Relaxed surfaces of YVO3 (Pnma)

Miller indices refer to the conventional cell with roughly a = 5.6 Å, b = 7.5 Å, c = 5.3 Å. A slab's termination, or an adsorbate's site, needn't be the most stable one. Unless it was free, the lattice is the bulk crystal's, which may come from another functional.

A (121) slab with CO added as an adsorbate (CO37V12Y12, net moment 24 μB), relaxed in r2SCAN with the first 35 atoms held:
62
Lattice="7.7334 0 0 -0.5851 10.7764 0 0 0 23.006" pbc="T T F"
O 6.968 9.043 6.513
O 3.791 1.615 6.64
O -0.139 3.375 6.694
O 3.999 6.987 6.691
O 1.982 5.086 7.018
Y 1.957 2.72 7.408
Y 5.672 2.677 7.488
V 0.135 5.066 7.535
V -0.314 10.412 7.507
V 4.112 0.022 7.564
V 3.799 5.37 7.553
O 1.708 10.051 7.626
O 6.116 0.459 7.68
Y 5.832 7.702 7.786
Y 2.157 7.867 7.778
O 5.836 5.202 7.955
O 0.216 6.927 8.363
O 3.638 3.594 8.594
O 4.149 9.007 8.606
O 0.881 1.34 8.731
O 3.238 6.396 9.147
O 0.603 4.149 9.222
O 7.206 9.55 9.302
O 3.923 0.753 9.372
O 6.057 2.535 9.655
Y 6.027 0.06 9.977
O 5.843 7.263 10.231
Y 1.407 10.736 10.167
V 0.293 2.5 10.253
V 4.159 2.5 10.253
Y 6.327 5.039 10.339
V 0 7.888 10.253
V 3.867 7.888 10.253
O 1.89 8.512 10.275
Y 2.292 4.939 10.529
O 2.263 2.457 10.843
O 4.395 4.226 11.168
O 0.534 6.229 11.203
O -0.022 0.852 11.284
O 4.499 9.374 11.362
O 7.464 3.664 11.769
O 4.681 1.387 11.905
O 3.58 6.769 11.896
O -0.218 8.846 12.144
O 1.897 10.571 12.547
Y 5.576 7.907 12.728
Y 1.896 8.078 12.717
O 2.204 4.545 12.823
O 6.032 5.717 12.823
Y 2.661 2.323 13.003
V 4.171 5.047 13.026
V 0.309 5.363 12.989
V 3.94 10.403 12.951
V -0.134 10.717 12.975
Y 6.358 2.285 13.071
O 5.754 10.687 13.489
O 0.73 1.629 13.8
O 4.537 3.371 13.83
O 3.727 8.788 13.815
O 0.765 6.722 13.992
C 3.852 5.869 14.885
O 3.684 6.167 15.968

A (121) slab with CO added as an adsorbate (CO37V12Y12, net moment 24 μB), relaxed in r2SCAN with the first 35 atoms held:
62
Lattice="7.7334 0 0 -0.5851 10.7764 0 0 0 23.006" pbc="T T F"
O 6.968 9.043 6.513
O 3.791 1.615 6.64
O -0.139 3.375 6.694
O 3.999 6.987 6.691
O 1.982 5.086 7.018
Y 1.957 2.72 7.408
Y 5.672 2.677 7.488
V 0.135 5.066 7.535
V -0.314 10.412 7.507
V 4.112 0.022 7.564
V 3.799 5.37 7.553
O 1.708 10.051 7.626
O 6.116 0.459 7.68
Y 5.832 7.702 7.786
Y 2.157 7.867 7.778
O 5.836 5.202 7.955
O 0.216 6.927 8.363
O 3.638 3.594 8.594
O 4.149 9.007 8.606
O 0.881 1.34 8.731
O 3.238 6.396 9.147
O 0.603 4.149 9.222
O 7.206 9.55 9.302
O 3.923 0.753 9.372
O 6.057 2.535 9.655
Y 6.027 0.06 9.977
O 5.843 7.263 10.231
Y 1.407 10.736 10.167
V 0.293 2.5 10.253
V 4.159 2.5 10.253
Y 6.327 5.039 10.339
V 0 7.888 10.253
V 3.867 7.888 10.253
O 1.89 8.512 10.275
Y 2.292 4.939 10.529
O 2.266 2.462 10.856
O 4.397 4.246 11.132
O 0.531 6.225 11.197
O -0.018 0.854 11.281
O 4.453 9.399 11.379
O 7.438 3.66 11.776
O 4.676 1.4 11.937
O 3.588 6.77 11.886
O -0.205 8.855 12.124
O 1.892 10.558 12.513
Y 5.57 7.952 12.713
Y 1.917 8.087 12.697
O 2.209 4.549 12.826
V 4.222 5.004 12.932
O 6.034 5.754 12.86
Y 2.661 2.344 13.033
V 0.316 5.385 13
V -0.13 10.707 12.951
Y 6.373 2.292 13.101
V 3.9 10.486 13.052
O 5.782 10.645 13.443
O 0.734 1.609 13.804
O 3.737 8.773 13.797
O 4.56 3.424 13.854
O 0.778 6.75 13.984
C 4.068 0.46 14.889
O 3.9 0.646 16.004

A (121) slab with CO added as an adsorbate (CO37V12Y12, net moment 24 μB), relaxed in HSE06+D4 with the first 35 atoms held:
62
Lattice="7.7334 0 0 -0.5851 10.7764 0 0 0 23.006" pbc="T T F"
O 6.968 9.043 6.513
O 3.791 1.615 6.64
O -0.139 3.375 6.694
O 3.999 6.987 6.691
O 1.982 5.086 7.018
Y 1.957 2.72 7.408
Y 5.672 2.677 7.488
V 0.135 5.066 7.535
V -0.314 10.412 7.507
V 4.112 0.022 7.564
V 3.799 5.37 7.553
O 1.708 10.051 7.626
O 6.116 0.459 7.68
Y 5.832 7.702 7.786
Y 2.157 7.867 7.778
O 5.836 5.202 7.955
O 0.216 6.927 8.363
O 3.638 3.594 8.594
O 4.149 9.007 8.606
O 0.881 1.34 8.731
O 3.238 6.396 9.147
O 0.603 4.149 9.222
O 7.206 9.55 9.302
O 3.923 0.753 9.372
O 6.057 2.535 9.655
Y 6.027 0.06 9.977
O 5.843 7.263 10.231
Y 1.407 10.736 10.167
V 0.293 2.5 10.253
V 4.159 2.5 10.253
Y 6.327 5.039 10.339
V 0 7.888 10.253
V 3.867 7.888 10.253
O 1.89 8.512 10.275
Y 2.292 4.939 10.529
O 2.267 2.472 10.843
O 4.401 4.243 11.116
O 0.531 6.228 11.179
O -0.019 0.858 11.258
O 4.471 9.389 11.355
O 7.433 3.656 11.771
O 4.664 1.399 11.917
O 3.586 6.772 11.883
O -0.216 8.854 12.128
O 1.889 10.557 12.485
Y 5.564 7.939 12.687
Y 1.91 8.074 12.683
O 2.216 4.54 12.801
O 6.025 5.758 12.839
V 4.224 4.988 12.913
V -0.13 10.705 12.932
Y 2.642 2.352 12.995
V 0.317 5.386 12.975
V 3.892 10.466 12.982
Y 6.361 2.266 13.064
O 5.76 10.694 13.435
O 0.734 1.62 13.768
O 4.55 3.395 13.824
O 3.735 8.777 13.766
O 0.792 6.75 13.959
C 4.07 0.346 14.93
O 3.963 0.413 16.049
